Relaxed point defects in ZnIn2GeN4 (I-42m)

Each is one defect in a periodic cell, named by the atoms that it adds and removes. Nearby atoms may have rearranged, and its site needn't be the most stable one. Unless it was free, the lattice is the bulk crystal's, which may come from another functional.

O in place of one N atom (Ge16In32N63OZn16, charge +1), relaxed in r2SCAN:
128
Lattice="0 -9.5477 -9.3957 -9.5477 0 -9.3957 9.5477 0 -9.3957" pbc="T T T"
O 1.052 -8.496 -24.548
N -1.105 -8.431 -22.457
N 3.646 -8.429 -22.458
N 1.119 -5.902 -22.458
In 2.386 -9.545 -21.13
In 0.003 -7.161 -21.13
N -3.505 -8.271 -19.829
N 1.273 -8.275 -19.83
N 6.05 -8.278 -19.829
N -1.274 -6.049 -19.836
N 3.499 -6.048 -19.831
N 1.269 -3.497 -19.829
Ge -2.385 -7.161 -18.792
Ge 2.387 -7.161 -18.789
Zn -0.001 -4.777 -18.789
Zn 4.775 -4.773 -18.787
N -1.276 -8.273 -17.751
N 3.5 -8.275 -17.753
N -3.498 -6.045 -17.756
N 1.273 -6.048 -17.752
N -1.278 -3.502 -17.757
N -6.056 -8.263 -17.738
N 8.275 -8.285 -17.746
N 6.052 -6.051 -17.746
N 3.496 -3.497 -17.746
N 1.263 -1.272 -17.746
In -4.759 -7.153 -16.444
In 0 -7.161 -16.441
In 4.769 -7.162 -16.442
In -2.386 -4.774 -16.443
In 2.385 -4.778 -16.441
In 7.156 -4.77 -16.44
In -0.003 -2.407 -16.449
In 4.778 -2.392 -16.44
N -1.114 -1.113 -15.152
N -3.664 -8.432 -15.135
N 1.112 -8.435 -15.133
N 5.886 -8.435 -15.133
N -5.875 -5.874 -15.142
N -1.115 -5.886 -15.133
N 3.659 -5.888 -15.133
N 8.443 -5.903 -15.128
N -3.657 -3.657 -15.136
N 1.111 -3.661 -15.133
N 5.887 -3.66 -15.129
N 3.645 -1.104 -15.129
Ge -4.773 -9.541 -14.098
Zn -2.385 -7.16 -14.09
Zn 2.385 -7.163 -14.091
Zn 7.147 -7.161 -14.093
Ge -9.541 -4.773 -14.097
Ge -4.762 -4.762 -14.088
Ge -0.001 -4.776 -14.093
Ge 4.771 -4.777 -14.095
Zn -7.16 -2.385 -14.09
Zn -2.393 -2.393 -14.087
Zn 2.387 -2.4 -14.093
Ge -0.056 -0.056 -14.054
Zn -7.065 -7.067 -14.008
N -1.114 -8.436 -13.054
N 3.661 -8.437 -13.053
N 1.111 -5.887 -13.053
N 5.886 -5.888 -13.055
N -1.11 -3.656 -13.052
N 3.66 -3.662 -13.055
N 8.44 -3.671 -13.056
N -3.657 -1.111 -13.052
N 1.117 -1.105 -13.062
N 5.876 -1.108 -13.056
N -3.66 -5.886 -13.05
N -5.886 -3.66 -13.05
In -4.766 -7.157 -11.734
In -0.002 -7.162 -11.748
In 4.771 -7.161 -11.747
In -7.158 -4.765 -11.734
In -2.383 -4.772 -11.74
In 2.386 -4.777 -11.747
In 7.159 -4.775 -11.746
In -4.773 -2.383 -11.74
In 0 -2.395 -11.734
In 4.772 -2.389 -11.746
In -2.396 0 -11.734
N 1.271 -8.276 -10.434
N -1.271 -6.05 -10.431
N 3.498 -6.049 -10.433
N -3.5 -3.5 -10.433
N 1.276 -3.504 -10.433
N 6.046 -3.501 -10.441
N -6.051 -1.27 -10.431
N -1.273 -1.272 -10.437
N 3.498 -1.273 -10.44
N 8.271 -1.275 -10.44
Ge -2.389 -7.16 -9.398
Ge 2.385 -7.162 -9.405
Zn -0.001 -4.771 -9.394
Zn 4.775 -4.773 -9.397
Ge -7.16 -2.389 -9.397
Ge -2.387 -2.387 -9.394
Ge 2.387 -2.385 -9.396
Ge 7.158 -2.389 -9.403
Zn -4.77 -0.002 -9.394
Zn -0.001 -0.001 -9.388
Zn 4.771 -0.002 -9.394
N -1.274 -3.501 -8.351
N 3.502 -3.498 -8.361
N -3.5 -1.275 -8.351
N 1.275 -1.275 -8.355
N 6.046 -1.278 -8.361
N 1.285 -6.056 -8.342
In -0.037 -7.123 -7.086
In -7.124 -0.036 -7.086
In 7.14 -0.003 -7.053
In 2.394 -4.759 -7.048
In -0.001 -2.383 -7.045
In 4.773 -2.386 -7.048
In -2.384 0 -7.045
In 2.387 0 -7.045
N 1.114 -3.662 -5.739
N -1.115 -1.115 -5.735
N 3.662 -1.115 -5.737
Zn -2.386 -2.386 -4.694
Ge 0 0 -4.699
Ge 4.772 -0.002 -4.698
N 1.112 -1.114 -3.659
In -0.002 -2.386 -2.354
In -2.387 -0.001 -2.354
In 2.385 -0.001 -2.353
Zn -0.005 -0.005 -0.01

One N vacancy (Ge10In20N39Zn10), relaxed in r2SCAN:
79
Lattice="-4.7739 0 9.3957 -9.5477 4.7739 0 -16.7085 -7.1608 14.0935" pbc="T T T"
N -8.27 3.52 1.061
In -2.416 0.024 2.339
In -9.551 2.38 2.337
N -8.449 1.1 3.646
N -10.727 3.614 3.648
Ge -9.547 -0.004 4.694
Ge -4.785 0.012 4.689
Zn -11.971 2.35 4.715
Zn -7.175 2.385 4.677
N -8.432 -1.104 5.724
N -10.655 1.1 5.738
N -5.893 1.12 5.719
N -13.224 3.674 5.724
In -9.545 -2.382 7.023
In -7.161 0.01 7.041
In -14.323 2.387 7.041
In -11.939 -0.002 7.059
In -9.556 2.37 7.069
N -15.583 -1.298 8.343
N -17.757 1.321 8.318
N -10.814 -1.289 8.355
N -6.033 -1.255 8.352
N -13.045 1.29 8.367
N -8.257 1.279 8.374
Ge -11.91 -2.413 9.376
Zn -14.313 -0.011 9.38
Zn -9.549 0.003 9.397
Ge -16.673 2.418 9.392
Ge -11.945 2.405 9.412
Zn -18.876 0.209 9.534
N -15.627 -3.485 10.406
N -10.794 -3.526 10.419
N -17.836 -1.26 10.417
N -13.026 -1.316 10.41
N -8.267 -1.284 10.427
N -15.599 1.27 10.42
N -10.838 1.283 10.43
In -19.112 -2.391 11.739
In -14.325 -2.4 11.724
In -21.477 -0.022 11.737
In -11.945 -0.009 11.727
In -9.537 -2.375 11.766
In -16.686 -0.002 11.762
N -15.43 -5.868 13.047
N -13.207 -3.671 13.035
N -10.662 -1.104 13.048
N -17.996 -3.664 13.05
N -20.211 -1.121 13.06
N -15.423 -1.125 13.055
N -17.996 1.084 13.055
Zn -16.704 -7.143 14.095
Ge -19.086 -4.77 14.112
Ge -14.314 -4.769 14.082
Zn -21.495 -2.397 14.108
Zn -16.714 -2.403 14.103
Zn -11.934 -2.39 14.083
Ge -19.099 -0.019 14.098
N -20.207 -3.668 15.139
N -15.429 -3.674 15.126
N -22.773 -1.113 15.13
N -17.986 -1.117 15.139
N -20.198 1.107 15.119
N -17.97 -5.87 15.156
In -21.537 -4.731 16.441
In -19.055 -2.435 16.449
In -21.461 -0.02 16.419
In -16.571 -4.905 16.498
In -24.01 -2.248 16.502
N -20.409 -6.027 17.739
N -17.745 -3.57 17.735
N -22.669 -3.422 17.731
Zn -19.11 -4.775 18.768
Ge -26.339 -2.466 18.783
Ge -21.499 -2.373 18.764
N -25.169 -3.499 19.811
N -27.372 -1.287 19.803
In -21.49 -4.769 21.131
In -28.66 -2.392 21.146
N -27.544 -3.664 22.454

One interstitial Cu atom (CuGe8In16N32Zn8), relaxed in r2SCAN with the lattice free:
65
Lattice="0 9.6098 -0.0006 4.845 4.8043 9.4135 19.3797 -0.0012 18.8277" pbc="T T T"
In 2.351 4.791 2.46
N 3.747 3.707 3.664
Zn 2.436 2.416 4.715
Zn 2.45 7.221 4.699
N 3.738 5.93 5.728
N 3.779 10.747 5.693
In 4.856 2.433 7.033
In 4.87 7.202 7.036
N 8.219 8.24 8.274
N 8.391 3.522 8.394
N 6.122 6.062 8.358
N 6.147 10.926 8.364
Ge 7.192 2.489 9.416
Zn 4.877 4.818 9.417
Ge 7.192 7.148 9.419
Zn 4.869 9.623 9.417
Zn 8.822 9.624 9.416
N 8.391 6.115 10.44
N 6.147 8.321 10.469
N 6.122 13.184 10.476
N 8.219 11.008 10.559
In 9.726 2.403 11.741
In 7.285 4.828 11.781
In 9.697 7.22 11.76
In 12.21 0.045 11.889
N 8.591 13.305 13.049
N 13.427 3.707 13.107
N 10.834 5.934 13.061
N 13.469 8.501 13.14
N 10.824 10.745 13.086
Zn 12.139 2.416 14.135
Ge 9.711 4.813 14.067
Zn 12.126 7.221 14.119
Ge 9.708 9.626 14.116
Ge 14.556 9.629 14.181
N 10.834 8.516 15.142
N 10.796 13.299 15.113
N 13.437 5.931 15.17
N 13.436 10.747 15.198
In 12.041 4.846 16.374
In 14.571 2.428 16.507
In 14.542 7.222 16.488
In 12.13 9.614 16.466
N 16.054 6.244 17.659
N 18.117 3.509 17.784
N 18.159 8.396 17.772
N 15.869 10.906 17.804
Ge 17.068 2.317 18.836
Cu 15.924 4.817 18.831
Ge 17.068 7.319 18.826
Zn 14.55 9.623 18.83
N 18.117 6.128 19.879
N 15.869 8.34 19.857
N 18.159 10.85 19.889
N 16.055 13.001 20.003
In 19.404 7.239 21.213
In 16.983 9.615 21.199
In 19.39 12.009 21.215
N 20.487 5.947 22.548
N 20.523 10.73 22.519
Ge 19.398 9.62 23.545
N 20.514 8.501 24.575
N 20.524 13.312 24.601
In 21.9 9.591 25.773
In 21.828 4.826 25.877
